Relaxed crystal structures

ThN (Fm-3m), relaxed in LDA:
{"group": "Fm-3m", "cell": {"a": 5.098}, "sites": [["Th", "4a", 0, 0, 0], ["N", "4b", 0.5, 0.5, 0.5]]}
